Relaxed structures from a DFT study of these cases:
- MoO2Br2 adsorbed on amorphous Ta2O5 with 4.7 OH per nm²
- the reaction MoO2Br2 → MoO2Br* + Br* on amorphous Ta2O5 with 4.7 OH per nm²
- the reaction O-H* + MoO2Br2 → O-MoOBr2(OH)* on amorphous Ta2O5 with 4.7 OH per nm²
- the reaction O-H* + MoO2Br2 → O-MoO2Br* + HBr on amorphous Ta2O5 with 4.7 OH per nm²

They can include metastable forms and reference structures, such as a clean host or a free molecule. Learned potentials proposed many of the starting structures, and made any amorphous part.

A slab (Br2H12MoO68Ta24), relaxed in r2SCAN+rVV10 with the first 49 atoms held:
107
Lattice="11.1278 0 0 -0.443 11.4116 0 0 0 30" pbc="T T F"
H 3.724 9.519 6
H 2.882 7.387 6.176
O 2.842 9.295 6.318
O 2.924 6.495 6.567
H 0.595 9.244 6.573
H 1.854 0.684 7.546
O 0.745 9.534 7.479
H 6.773 5.905 7.679
O 9.882 7.999 7.74
O 7.698 6.181 7.752
O 4.599 10.292 7.785
O 2.536 0.328 8.125
O 4.84 5.154 8.054
Ta 2.679 9.712 8.248
Ta 3.183 6.081 8.387
O 7.596 0.341 8.471
O 9.711 10.951 8.577
H 5.228 4.592 8.747
O 1.61 5.16 8.701
O 10.525 2.332 8.774
O 10.202 5.142 8.752
Ta 9.133 6.652 8.841
O 3.209 7.957 8.753
Ta 5.841 0.005 9.033
O 1.934 2.64 8.963
Ta 10.502 9.309 9.037
O 4.866 1.625 9.154
Ta 9.224 1.087 9.33
Ta 0.372 3.85 9.551
O 7.918 2.576 9.663
O 1.227 9.526 9.707
Ta 3.028 1.444 9.814
O 8.508 8.423 9.819
O 3.427 10.754 9.916
O -0.254 7.551 10.128
O 3.652 5.792 10.381
O 8.093 5.994 10.474
O 5.946 4.169 10.618
O 5.814 10.594 10.649
Ta 7.89 4.029 10.814
O 9.86 3.814 10.904
O 9.649 0.663 11.041
O 5.704 8.032 10.97
O 10.435 9.963 11.014
O 1.763 1.004 11.234
O 3.557 2.826 11.165
O 1.224 3.877 11.188
Ta 7.494 7.897 11.373
O 2.809 8.551 11.393
Ta 4.338 4.609 11.546
Ta 0.805 8.469 11.54
Ta 4.373 9.515 11.567
Ta 0.221 0.006 12.237
O 1.33 6.764 12.437
O 7.675 9.4 12.485
O 3.824 11.199 12.524
O -0.058 2.026 12.606
O 7.969 3.513 12.571
Ta 1.923 2.722 12.721
O 1.027 9.998 12.693
O 5.408 5.518 12.848
O 10.317 8.049 12.769
Ta 9.968 3.576 13.044
O 2.935 4.627 12.966
O 9.939 5.415 13.032
O 7.741 6.839 13.017
O 4.801 8.912 13.286
O 1.668 0.859 13.748
O 9.721 10.998 13.668
O 3.532 2.346 13.752
O 0.788 3.941 13.835
Ta 1.732 5.859 13.978
Ta 3.546 0.405 14.086
Ta 9.653 7.014 14.144
O 7.397 0.267 14.174
Ta 8.133 10.19 14.19
Ta 6.545 5.861 14.312
O 2.913 7.213 14.638
O 9.258 3.172 14.741
O 0.176 6.51 14.97
O 8.728 8.519 14.979
O 3.065 10.105 15.03
O 6.434 4.158 15.122
Ta 4.165 8.557 15.099
O 8.36 5.739 15.219
O 4.984 0.869 15.334
O 5.58 7.054 15.269
O 6.083 9.653 15.396
H 3.097 3.924 15.529
O 2.677 4.779 15.696
Ta 6.696 0.466 15.994
Ta 8.08 3.862 16.119
H 6.427 9.16 16.154
O 8.197 10.944 16.154
O 7.448 2.111 16.546
H 2.224 4.778 16.582
H 8.496 10.423 16.905
O 4.19 8.563 17.044
O 9.773 4.16 17.134
H 4.517 7.808 17.545
O 5.724 11.105 17.638
H 5.176 10.319 17.782
O 1.278 5.011 17.881
Br 10.188 7.548 18.121
Br 7.01 4.963 18.171
Mo 10.745 5.204 18.259
O 10.545 4.675 19.837

A slab (Br2H12MoO68Ta24), relaxed in r2SCAN+rVV10 with the first 49 atoms held:
107
Lattice="11.1278 0 0 -0.443 11.4116 0 0 0 30" pbc="T T F"
H 3.724 9.519 6
H 2.882 7.387 6.176
O 2.842 9.295 6.318
O 2.924 6.495 6.567
H 0.595 9.244 6.573
H 1.854 0.684 7.546
O 0.745 9.534 7.479
H 6.773 5.905 7.679
O 9.882 7.999 7.74
O 7.698 6.181 7.752
O 4.599 10.292 7.785
O 2.536 0.328 8.125
O 4.84 5.154 8.054
Ta 2.679 9.712 8.248
Ta 3.183 6.081 8.387
O 7.596 0.341 8.471
O 9.711 10.951 8.577
H 5.228 4.592 8.747
O 1.61 5.16 8.701
O 10.525 2.332 8.774
O 10.202 5.142 8.752
Ta 9.133 6.652 8.841
O 3.209 7.957 8.753
Ta 5.841 0.005 9.033
O 1.934 2.64 8.963
Ta 10.502 9.309 9.037
O 4.866 1.625 9.154
Ta 9.224 1.087 9.33
Ta 0.372 3.85 9.551
O 7.918 2.576 9.663
O 1.227 9.526 9.707
Ta 3.028 1.444 9.814
O 8.508 8.423 9.819
O 3.427 10.754 9.916
O -0.254 7.551 10.128
O 3.652 5.792 10.381
O 8.093 5.994 10.474
O 5.946 4.169 10.618
O 5.814 10.594 10.649
Ta 7.89 4.029 10.814
O 9.86 3.814 10.904
O 9.649 0.663 11.041
O 5.704 8.032 10.97
O 10.435 9.963 11.014
O 1.763 1.004 11.234
O 3.557 2.826 11.165
O 1.224 3.877 11.188
Ta 7.494 7.897 11.373
O 2.809 8.551 11.393
Ta 0.813 8.464 11.537
Ta 4.337 4.61 11.554
Ta 4.364 9.529 11.647
Ta 0.238 0.008 12.214
O 1.293 6.759 12.415
O -0.048 2.025 12.543
O 7.734 9.401 12.472
O 8.004 3.523 12.581
O 3.751 11.167 12.612
Ta 1.967 2.701 12.701
O 1.014 10 12.701
O 10.29 8.09 12.758
O 5.396 5.457 12.92
Ta 10.047 3.595 12.958
O 2.928 4.6 12.955
O 9.988 5.442 12.961
O 7.712 6.829 13.008
O 4.758 8.908 13.361
O 3.616 2.295 13.624
O 1.639 0.892 13.749
O 9.751 11.095 13.703
O 0.784 3.914 13.796
Ta 1.717 5.834 13.963
Ta 9.671 6.994 14.101
Ta 3.479 0.432 14.18
Ta 8.246 10.144 14.168
O 6.798 11.326 14.249
Ta 6.517 5.915 14.356
O 2.998 7.067 14.515
O 9.388 3.178 14.716
O 0.171 6.566 14.951
O 8.693 8.466 14.975
O 2.965 10.078 15.046
O 8.387 5.683 15.138
Ta 4.043 8.536 15.218
O 5.666 7.199 15.287
O 4.967 0.805 15.441
O 6.362 4.312 15.393
O 2.302 4.729 15.762
Ta 8.133 3.789 15.95
O 5.556 9.675 16.041
Ta 6.653 0.357 16.096
O 8.097 10.756 16.181
O 2.745 1.897 16.281
O 7.461 2.043 16.318
H 6.171 9.084 16.493
H 3.66 1.832 16.598
O 0.321 2.868 16.644
Mo 1.85 3.494 16.926
H 8.519 10.332 16.933
O 3.5 8.042 16.969
H 3.055 7.294 17.375
O 8.762 4.299 17.62
O 6.363 0.092 17.956
H 9.647 4.54 17.957
H 5.47 10.81 18.443
Br 0.77 5.216 18.503
Br 3.474 3.204 18.822

A slab (Br2H12MoO68Ta24), relaxed in r2SCAN+rVV10 with the first 49 atoms held:
107
Lattice="11.1278 0 0 -0.443 11.4116 0 0 0 30" pbc="T T F"
H 3.724 9.519 6
H 2.882 7.387 6.176
O 2.842 9.295 6.318
O 2.924 6.495 6.567
H 0.595 9.244 6.573
H 1.854 0.684 7.546
O 0.745 9.534 7.479
H 6.773 5.905 7.679
O 9.882 7.999 7.74
O 7.698 6.181 7.752
O 4.599 10.292 7.785
O 2.536 0.328 8.125
O 4.84 5.154 8.054
Ta 2.679 9.712 8.248
Ta 3.183 6.081 8.387
O 7.596 0.341 8.471
O 9.711 10.951 8.577
H 5.228 4.592 8.747
O 1.61 5.16 8.701
O 10.525 2.332 8.774
O 10.202 5.142 8.752
Ta 9.133 6.652 8.841
O 3.209 7.957 8.753
Ta 5.841 0.005 9.033
O 1.934 2.64 8.963
Ta 10.502 9.309 9.037
O 4.866 1.625 9.154
Ta 9.224 1.087 9.33
Ta 0.372 3.85 9.551
O 7.918 2.576 9.663
O 1.227 9.526 9.707
Ta 3.028 1.444 9.814
O 8.508 8.423 9.819
O 3.427 10.754 9.916
O -0.254 7.551 10.128
O 3.652 5.792 10.381
O 8.093 5.994 10.474
O 5.946 4.169 10.618
O 5.814 10.594 10.649
Ta 7.89 4.029 10.814
O 9.86 3.814 10.904
O 9.649 0.663 11.041
O 5.704 8.032 10.97
O 10.435 9.963 11.014
O 1.763 1.004 11.234
O 3.557 2.826 11.165
O 1.224 3.877 11.188
Ta 7.494 7.897 11.373
O 2.809 8.551 11.393
Ta 0.809 8.473 11.524
Ta 4.335 4.606 11.555
Ta 4.379 9.506 11.624
Ta 0.233 0.012 12.22
O 1.273 6.759 12.389
O 7.71 9.407 12.463
O 3.8 11.187 12.541
O -0.045 2.028 12.562
O 7.983 3.527 12.578
Ta 1.95 2.711 12.719
O 10.243 8.075 12.704
O 1 9.991 12.712
O 5.393 5.452 12.923
Ta 10.006 3.57 13
O 2.925 4.602 12.972
O 9.976 5.42 13.031
O 7.7 6.826 13.008
O 4.76 8.909 13.348
O 3.578 2.288 13.664
O 9.719 11.108 13.692
O 1.639 0.866 13.756
O 0.782 3.92 13.818
Ta 1.691 5.852 13.936
Ta 3.499 0.386 14.101
Ta 9.656 7.028 14.093
Ta 8.198 10.177 14.157
O 6.73 11.341 14.216
Ta 6.516 5.92 14.355
O 3.018 7.031 14.482
O 9.343 3.101 14.706
O 0.181 6.703 14.912
O 8.666 8.503 14.956
O 2.929 10.049 14.984
O 8.377 5.723 15.184
Ta 4.031 8.525 15.201
O 5.654 7.197 15.289
O 6.402 4.3 15.365
O 4.853 0.806 15.451
O 1.971 4.914 15.925
Ta 8.148 3.85 16.01
O 5.512 9.695 16.025
Ta 6.583 0.414 16.054
O 7.432 2.066 16.227
O 8.037 10.795 16.155
H 6.144 9.124 16.476
O 1.535 2.441 16.636
O 10.447 4.46 16.571
O 3.453 8.053 16.937
H 8.432 10.368 16.919
Mo 0.912 4.162 17.098
H 1.167 1.74 17.193
H 2.977 7.349 17.393
O 8.169 4.211 17.848
O 6.352 0.135 17.925
H 5.463 10.823 18.37
H 8.876 4.023 18.485
Br 1.523 5.83 18.81
Br -0.039 2.81 19.156

A slab (Br2H12MoO68Ta24), relaxed in r2SCAN+rVV10 with the first 49 atoms held:
107
Lattice="11.1278 0 0 -0.443 11.4116 0 0 0 30" pbc="T T F"
H 3.724 9.519 6
H 2.882 7.387 6.176
O 2.842 9.295 6.318
O 2.924 6.495 6.567
H 0.595 9.244 6.573
H 1.854 0.684 7.546
O 0.745 9.534 7.479
H 6.773 5.905 7.679
O 9.882 7.999 7.74
O 7.698 6.181 7.752
O 4.599 10.292 7.785
O 2.536 0.328 8.125
O 4.84 5.154 8.054
Ta 2.679 9.712 8.248
Ta 3.183 6.081 8.387
O 7.596 0.341 8.471
O 9.711 10.951 8.577
H 5.228 4.592 8.747
O 1.61 5.16 8.701
O 10.525 2.332 8.774
O 10.202 5.142 8.752
Ta 9.133 6.652 8.841
O 3.209 7.957 8.753
Ta 5.841 0.005 9.033
O 1.934 2.64 8.963
Ta 10.502 9.309 9.037
O 4.866 1.625 9.154
Ta 9.224 1.087 9.33
Ta 0.372 3.85 9.551
O 7.918 2.576 9.663
O 1.227 9.526 9.707
Ta 3.028 1.444 9.814
O 8.508 8.423 9.819
O 3.427 10.754 9.916
O -0.254 7.551 10.128
O 3.652 5.792 10.381
O 8.093 5.994 10.474
O 5.946 4.169 10.618
O 5.814 10.594 10.649
Ta 7.89 4.029 10.814
O 9.86 3.814 10.904
O 9.649 0.663 11.041
O 5.704 8.032 10.97
O 10.435 9.963 11.014
O 1.763 1.004 11.234
O 3.557 2.826 11.165
O 1.224 3.877 11.188
Ta 7.494 7.897 11.373
O 2.809 8.551 11.393
Ta 4.333 4.6 11.543
Ta 0.802 8.488 11.544
Ta 4.375 9.515 11.567
Ta 0.21 0.017 12.24
O 7.669 9.399 12.477
O 3.827 11.175 12.522
O -0.052 2.031 12.594
O 7.975 3.558 12.589
O 1.32 6.831 12.557
Ta 1.939 2.709 12.729
O 10.292 8.068 12.748
O 1.025 10.011 12.689
O 5.41 5.476 12.85
Ta 9.986 3.58 13.049
O 2.944 4.642 13.017
O 9.994 5.423 13.027
O 7.736 6.822 13.004
O 4.812 8.894 13.287
O 3.572 2.294 13.664
O 9.712 11.002 13.661
O 1.657 0.865 13.764
O 0.81 3.929 13.85
Ta 1.724 5.826 14.026
O 7.377 0.263 14.149
Ta 3.534 0.372 14.087
Ta 9.603 7.035 14.103
Ta 8.115 10.199 14.182
Ta 6.547 5.82 14.309
O 9.345 3.134 14.745
O 3.011 7.074 14.706
O 3.016 10.022 14.936
O 8.701 8.516 14.965
O 0.077 6.526 15.055
Ta 4.19 8.53 15.09
O 6.44 4.165 15.225
O 8.354 5.722 15.178
O 5.628 7.038 15.256
O 4.951 0.81 15.351
O 6.109 9.631 15.365
Ta 6.698 0.461 15.986
Ta 8.132 3.862 16.112
O 1.807 5.106 16.096
H 6.447 9.133 16.123
O 8.204 10.946 16.13
O 7.476 2.09 16.499
H 2.63 4.969 16.58
O 10.109 4.52 16.773
H 8.499 10.419 16.879
O 4.411 8.733 17.021
Mo 0.219 5.69 17.254
Br 1.394 7.975 17.509
H 3.66 8.416 17.551
O 5.783 11.085 17.632
H 5.279 10.252 17.71
O 7.718 4.5 17.826
Br 9.468 7.082 18.229
H 8.173 5.184 18.345
O 0.904 4.998 18.602

A slab (H12O66Ta24), relaxed in r2SCAN+rVV10 with the first 49 atoms held:
102
Lattice="11.1278 0 0 -0.443 11.4116 0 0 0 30" pbc="T T F"
H 3.724 9.519 6
H 2.882 7.387 6.176
O 2.842 9.295 6.318
O 2.924 6.495 6.567
H 0.595 9.244 6.573
H 1.854 0.684 7.546
O 0.745 9.534 7.479
H 6.773 5.905 7.679
O 9.882 7.999 7.74
O 7.698 6.181 7.752
O 4.599 10.292 7.785
O 2.536 0.328 8.125
O 4.84 5.154 8.054
Ta 2.679 9.712 8.248
Ta 3.183 6.081 8.387
O 7.596 0.341 8.471
O 9.711 10.951 8.577
H 5.228 4.592 8.747
O 1.61 5.16 8.701
O 10.525 2.332 8.774
O 10.202 5.142 8.752
Ta 9.133 6.652 8.841
O 3.209 7.957 8.753
Ta 5.841 0.005 9.033
O 1.934 2.64 8.963
Ta 10.502 9.309 9.037
O 4.866 1.625 9.154
Ta 9.224 1.087 9.33
Ta 0.372 3.85 9.551
O 7.918 2.576 9.663
O 1.227 9.526 9.707
Ta 3.028 1.444 9.814
O 8.508 8.423 9.819
O 3.427 10.754 9.916
O -0.254 7.551 10.128
O 3.652 5.792 10.381
O 8.093 5.994 10.474
O 5.946 4.169 10.618
O 5.814 10.594 10.649
Ta 7.89 4.029 10.814
O 9.86 3.814 10.904
O 9.649 0.663 11.041
O 5.704 8.032 10.97
O 10.435 9.963 11.014
O 1.763 1.004 11.234
O 3.557 2.826 11.165
O 1.224 3.877 11.188
Ta 7.494 7.897 11.373
O 2.809 8.551 11.393
Ta 4.313 4.605 11.556
Ta 0.809 8.417 11.571
Ta 4.362 9.523 11.551
Ta -0.216 11.394 12.228
O 1.322 6.833 12.544
O 7.66 9.397 12.493
O 3.797 11.187 12.502
O -0.045 2.022 12.581
O 7.999 3.514 12.586
Ta 1.947 2.723 12.722
O 10.222 8.063 12.723
O 1.012 9.981 12.71
O 2.902 4.63 12.948
O 5.381 5.484 12.892
Ta 10.019 3.586 12.979
O 9.946 5.419 13.013
O 7.691 6.827 13.023
O 4.823 8.952 13.281
O 3.588 2.305 13.656
O 9.708 11.003 13.663
O 1.658 0.873 13.769
O 0.769 3.928 13.835
Ta 3.52 0.397 14.067
Ta 1.713 5.792 14.131
Ta 9.626 7.029 14.11
O 7.377 0.253 14.177
Ta 8.131 10.186 14.19
Ta 6.501 5.884 14.333
O 2.938 7.254 14.614
O 9.366 3.143 14.762
O 0.105 6.581 14.977
O 8.705 8.511 15.002
O 2.993 10.088 14.986
Ta 4.151 8.576 15.058
O 8.336 5.678 15.188
O 6.334 4.218 15.263
O 5.59 7.094 15.313
O 4.945 0.81 15.365
O 6.101 9.644 15.407
O 2.382 5.004 15.75
Ta 8.067 3.762 15.941
Ta 6.658 0.411 15.991
H 6.44 9.12 16.145
O 8.208 10.963 16.15
H 3.063 5.301 16.355
O 7.372 2.088 16.525
H 8.495 10.428 16.895
O 4.158 8.676 17.037
H 3.349 8.993 17.45
O 8.684 4.341 17.626
H 5.275 10.197 17.743
O 5.76 11.035 17.661
H 9.175 5.146 17.811

A slab (H12O66Ta24), relaxed in r2SCAN+rVV10 with the first 49 atoms held:
102
Lattice="11.1278 0 0 -0.443 11.4116 0 0 0 30" pbc="T T F"
H 3.724 9.519 6
H 2.882 7.387 6.176
O 2.842 9.295 6.318
O 2.924 6.495 6.567
H 0.595 9.244 6.573
H 1.854 0.684 7.546
O 0.745 9.534 7.479
H 6.773 5.905 7.679
O 9.882 7.999 7.74
O 7.698 6.181 7.752
O 4.599 10.292 7.785
O 2.536 0.328 8.125
O 4.84 5.154 8.054
Ta 2.679 9.712 8.248
Ta 3.183 6.081 8.387
O 7.596 0.341 8.471
O 9.711 10.951 8.577
H 5.228 4.592 8.747
O 1.61 5.16 8.701
O 10.525 2.332 8.774
O 10.202 5.142 8.752
Ta 9.133 6.652 8.841
O 3.209 7.957 8.753
Ta 5.841 0.005 9.033
O 1.934 2.64 8.963
Ta 10.502 9.309 9.037
O 4.866 1.625 9.154
Ta 9.224 1.087 9.33
Ta 0.372 3.85 9.551
O 7.918 2.576 9.663
O 1.227 9.526 9.707
Ta 3.028 1.444 9.814
O 8.508 8.423 9.819
O 3.427 10.754 9.916
O -0.254 7.551 10.128
O 3.652 5.792 10.381
O 8.093 5.994 10.474
O 5.946 4.169 10.618
O 5.814 10.594 10.649
Ta 7.89 4.029 10.814
O 9.86 3.814 10.904
O 9.649 0.663 11.041
O 5.704 8.032 10.97
O 10.435 9.963 11.014
O 1.763 1.004 11.234
O 3.557 2.826 11.165
O 1.224 3.877 11.188
Ta 7.494 7.897 11.373
O 2.809 8.551 11.393
Ta 0.798 8.487 11.532
Ta 4.334 4.609 11.555
Ta 4.377 9.497 11.562
Ta 0.201 0.018 12.241
O 1.337 6.798 12.444
O 7.653 9.407 12.48
O 3.814 11.133 12.534
O -0.048 2.043 12.573
O 7.997 3.55 12.606
Ta 1.95 2.711 12.714
O 10.28 8.058 12.719
O 1.019 10.014 12.698
O 5.402 5.475 12.882
Ta 9.998 3.586 13.043
O 2.936 4.608 12.987
O 10.042 5.42 12.997
O 7.724 6.827 12.991
O 4.77 8.834 13.282
O 3.576 2.241 13.633
O 9.685 11.018 13.66
O 1.613 0.867 13.778
O 0.827 3.918 13.875
Ta 1.664 5.84 13.959
Ta 3.474 0.336 14.072
Ta 9.615 7.028 14.099
O 7.318 0.231 14.151
Ta 8.097 10.201 14.181
Ta 6.51 5.856 14.364
O 2.959 7.023 14.711
O 9.47 3.136 14.798
O 0.142 6.608 14.94
O 8.697 8.516 14.964
O 2.976 9.991 14.978
O 8.367 5.672 15.098
Ta 4.129 8.499 15.079
O 5.623 7.107 15.326
O 4.847 0.767 15.367
O 6.284 4.335 15.415
O 6.007 9.631 15.392
Ta 6.593 0.411 15.982
Ta 8.103 3.776 16.013
O 2.079 4.845 15.995
H 6.374 9.126 16.129
O 8.126 10.925 16.143
H 1.343 4.291 16.284
O 7.301 2.049 16.453
H 2.273 5.466 16.707
H 8.427 10.408 16.895
O 4.103 8.547 17.042
O 8.722 4.271 17.549
H 4.579 7.875 17.538
O 5.674 11.06 17.662
H 5.092 10.291 17.757

A slab (Br2H12MoO68Ta24), relaxed in r2SCAN+rVV10 with the first 49 atoms held:
107
Lattice="11.1278 0 0 -0.443 11.4116 0 0 0 30" pbc="T T F"
H 3.724 9.519 6
H 2.882 7.387 6.176
O 2.842 9.295 6.318
O 2.924 6.495 6.567
H 0.595 9.244 6.573
H 1.854 0.684 7.546
O 0.745 9.534 7.479
H 6.773 5.905 7.679
O 9.882 7.999 7.74
O 7.698 6.181 7.752
O 4.599 10.292 7.785
O 2.536 0.328 8.125
O 4.84 5.154 8.054
Ta 2.679 9.712 8.248
Ta 3.183 6.081 8.387
O 7.596 0.341 8.471
O 9.711 10.951 8.577
H 5.228 4.592 8.747
O 1.61 5.16 8.701
O 10.525 2.332 8.774
O 10.202 5.142 8.752
Ta 9.133 6.652 8.841
O 3.209 7.957 8.753
Ta 5.841 0.005 9.033
O 1.934 2.64 8.963
Ta 10.502 9.309 9.037
O 4.866 1.625 9.154
Ta 9.224 1.087 9.33
Ta 0.372 3.85 9.551
O 7.918 2.576 9.663
O 1.227 9.526 9.707
Ta 3.028 1.444 9.814
O 8.508 8.423 9.819
O 3.427 10.754 9.916
O -0.254 7.551 10.128
O 3.652 5.792 10.381
O 8.093 5.994 10.474
O 5.946 4.169 10.618
O 5.814 10.594 10.649
Ta 7.89 4.029 10.814
O 9.86 3.814 10.904
O 9.649 0.663 11.041
O 5.704 8.032 10.97
O 10.435 9.963 11.014
O 1.763 1.004 11.234
O 3.557 2.826 11.165
O 1.224 3.877 11.188
Ta 7.494 7.897 11.373
O 2.809 8.551 11.393
Ta 0.807 8.468 11.534
Ta 4.337 4.616 11.553
Ta 4.385 9.5 11.609
Ta 0.233 0.014 12.219
O 1.289 6.758 12.412
O 7.703 9.401 12.479
O 3.812 11.178 12.535
O -0.043 2.03 12.58
O 7.987 3.505 12.565
Ta 1.954 2.715 12.723
O 1.013 10.001 12.699
O 5.382 5.556 12.847
O 10.281 8.07 12.752
Ta 9.999 3.579 13.002
O 2.931 4.594 12.978
O 9.963 5.421 13.029
O 7.73 6.831 13.005
O 4.806 8.902 13.329
O 3.587 2.28 13.665
O 9.724 11.082 13.688
O 1.649 0.868 13.766
O 0.785 3.921 13.849
Ta 1.69 5.839 13.954
Ta 3.511 0.379 14.091
Ta 9.647 7.019 14.126
O 7.231 0.031 14.226
Ta 8.192 10.186 14.173
Ta 6.526 5.894 14.311
O 3.009 7.033 14.518
O 9.274 3.158 14.704
O 0.167 6.613 14.943
O 8.682 8.512 14.971
O 2.95 10.035 14.972
O 6.42 4.165 15.072
O 8.347 5.729 15.214
Ta 4.061 8.522 15.16
O 5.613 7.085 15.322
O 4.875 0.793 15.441
O 2.194 4.871 15.929
O 5.655 9.665 15.859
Ta 8.077 3.82 16.032
Ta 6.598 0.392 16.064
O 8.076 10.825 16.166
O 7.41 2.074 16.399
H 1.453 4.505 16.439
H 2.908 5.134 16.545
H 6.085 9.145 16.554
H 8.42 10.32 16.909
O 3.586 8.179 16.968
H 3.648 7.338 17.439
Br 10.105 4.123 17.56
O 7.086 4.646 17.635
O 4.312 5.551 17.685
O 5.841 11.397 17.891
H 5.424 10.662 18.345
Mo 5.833 5.584 18.501
Br 6.626 7.872 18.778
O 5.61 4.912 20.023

A slab (H12O66Ta24), relaxed in r2SCAN+rVV10 with the first 49 atoms held:
102
Lattice="11.1278 0 0 -0.443 11.4116 0 0 0 30" pbc="T T F"
H 3.724 9.519 6
H 2.882 7.387 6.176
O 2.842 9.295 6.318
O 2.924 6.495 6.567
H 0.595 9.244 6.573
H 1.854 0.684 7.546
O 0.745 9.534 7.479
H 6.773 5.905 7.679
O 9.882 7.999 7.74
O 7.698 6.181 7.752
O 4.599 10.292 7.785
O 2.536 0.328 8.125
O 4.84 5.154 8.054
Ta 2.679 9.712 8.248
Ta 3.183 6.081 8.387
O 7.596 0.341 8.471
O 9.711 10.951 8.577
H 5.228 4.592 8.747
O 1.61 5.16 8.701
O 10.525 2.332 8.774
O 10.202 5.142 8.752
Ta 9.133 6.652 8.841
O 3.209 7.957 8.753
Ta 5.841 0.005 9.033
O 1.934 2.64 8.963
Ta 10.502 9.309 9.037
O 4.866 1.625 9.154
Ta 9.224 1.087 9.33
Ta 0.372 3.85 9.551
O 7.918 2.576 9.663
O 1.227 9.526 9.707
Ta 3.028 1.444 9.814
O 8.508 8.423 9.819
O 3.427 10.754 9.916
O -0.254 7.551 10.128
O 3.652 5.792 10.381
O 8.093 5.994 10.474
O 5.946 4.169 10.618
O 5.814 10.594 10.649
Ta 7.89 4.029 10.814
O 9.86 3.814 10.904
O 9.649 0.663 11.041
O 5.704 8.032 10.97
O 10.435 9.963 11.014
O 1.763 1.004 11.234
O 3.557 2.826 11.165
O 1.224 3.877 11.188
Ta 7.494 7.897 11.373
O 2.809 8.551 11.393
Ta 4.335 4.611 11.547
Ta 0.831 8.476 11.512
Ta 4.396 9.507 11.645
Ta 0.224 0.011 12.222
O 1.21 6.716 12.308
O 7.727 9.407 12.462
O 3.737 11.207 12.51
O -0.047 2.039 12.557
O 8.014 3.522 12.589
Ta 1.961 2.697 12.727
O 10.259 8.104 12.737
O 1.004 10.001 12.713
O 5.388 5.518 12.876
Ta 10.049 3.603 12.975
O 2.943 4.576 12.971
O 9.974 5.443 12.988
O 7.718 6.834 13.003
O 4.84 9.004 13.335
O 3.539 2.245 13.704
O 9.691 11.114 13.694
O 1.587 0.859 13.765
O 0.808 3.932 13.853
Ta 1.726 5.878 13.87
Ta 3.427 0.301 14.09
Ta 9.666 7.028 14.083
O 3.074 7.117 14.128
Ta 8.188 10.157 14.163
O 6.692 11.29 14.242
Ta 6.495 5.963 14.322
O 9.401 3.169 14.743
O 0.182 6.647 14.897
O 8.666 8.487 14.97
O 2.855 10.026 15.024
O 6.289 4.29 15.246
O 8.335 5.685 15.163
Ta 3.943 8.456 15.247
O 5.654 7.229 15.283
O 4.792 0.746 15.454
Ta 8.01 3.754 15.858
O 2.376 5.419 15.926
Ta 6.493 0.326 16.063
O 5.396 9.676 16.143
O 7.341 2.022 16.226
O 7.975 10.744 16.176
H 2.735 6.302 16.368
H 1.736 5.023 16.524
H 6.081 9.092 16.489
O 3.26 7.659 16.69
H 8.393 10.332 16.935
O 8.6 4.205 17.592
O 6.321 0.156 17.965
H 8.666 5.081 17.977
H 5.435 10.855 18.429

A slab (Br2H12MoO68Ta24), relaxed in r2SCAN+rVV10 with the first 49 atoms held:
107
Lattice="11.1278 0 0 -0.443 11.4116 0 0 0 30" pbc="T T F"
H 3.724 9.519 6
H 2.882 7.387 6.176
O 2.842 9.295 6.318
O 2.924 6.495 6.567
H 0.595 9.244 6.573
H 1.854 0.684 7.546
O 0.745 9.534 7.479
H 6.773 5.905 7.679
O 9.882 7.999 7.74
O 7.698 6.181 7.752
O 4.599 10.292 7.785
O 2.536 0.328 8.125
O 4.84 5.154 8.054
Ta 2.679 9.712 8.248
Ta 3.183 6.081 8.387
O 7.596 0.341 8.471
O 9.711 10.951 8.577
H 5.228 4.592 8.747
O 1.61 5.16 8.701
O 10.525 2.332 8.774
O 10.202 5.142 8.752
Ta 9.133 6.652 8.841
O 3.209 7.957 8.753
Ta 5.841 0.005 9.033
O 1.934 2.64 8.963
Ta 10.502 9.309 9.037
O 4.866 1.625 9.154
Ta 9.224 1.087 9.33
Ta 0.372 3.85 9.551
O 7.918 2.576 9.663
O 1.227 9.526 9.707
Ta 3.028 1.444 9.814
O 8.508 8.423 9.819
O 3.427 10.754 9.916
O -0.254 7.551 10.128
O 3.652 5.792 10.381
O 8.093 5.994 10.474
O 5.946 4.169 10.618
O 5.814 10.594 10.649
Ta 7.89 4.029 10.814
O 9.86 3.814 10.904
O 9.649 0.663 11.041
O 5.704 8.032 10.97
O 10.435 9.963 11.014
O 1.763 1.004 11.234
O 3.557 2.826 11.165
O 1.224 3.877 11.188
Ta 7.494 7.897 11.373
O 2.809 8.551 11.393
Ta 0.802 8.461 11.546
Ta 4.332 4.616 11.553
Ta 4.373 9.51 11.592
Ta 0.217 0.021 12.216
O 1.325 6.777 12.44
O -0.062 2.044 12.542
O 7.71 9.388 12.484
O 3.769 11.153 12.525
O 8.004 3.53 12.593
Ta 1.943 2.715 12.714
O 1.026 10.021 12.684
O 5.381 5.567 12.835
O 10.302 8.066 12.764
Ta 10.021 3.588 13.016
O 2.936 4.59 12.973
O 10.014 5.426 12.972
O 7.744 6.815 12.977
O 4.797 8.932 13.342
O 3.534 2.228 13.655
O 9.722 11.089 13.702
O 1.561 0.87 13.775
O 0.804 3.904 13.871
Ta 1.732 5.853 13.988
Ta 3.396 0.3 14.073
Ta 9.661 6.979 14.117
Ta 8.209 10.158 14.182
O 6.758 11.376 14.176
Ta 6.528 5.926 14.291
O 2.997 7.05 14.602
O 9.39 3.152 14.776
O 8.696 8.467 14.945
O 0.164 6.566 14.958
O 2.845 9.975 14.959
O 6.282 4.201 15.106
O 8.33 5.654 15.125
O 5.689 7.214 15.218
Ta 4.137 8.58 15.151
O 4.723 0.772 15.417
Ta 7.924 3.666 15.869
O 2.362 4.835 15.865
Ta 6.425 0.197 15.965
O 5.365 9.787 15.992
H 2.089 3.938 16.08
O 7.308 1.938 16.221
O 7.951 10.653 16.169
H 3.121 5.075 16.458
H 8.078 9.959 16.826
O 3.723 7.962 17.042
O 8.366 4.207 17.608
O 6.298 0.116 17.961
Br 4.785 5.216 17.961
H 7.823 4.78 18.165
O 6.398 7.91 18.189
H 6.672 0.811 18.509
Mo 4.761 7.963 18.527
H 5.113 10.488 18.639
O 4.525 9.698 18.99
Br 4.121 7.167 20.736
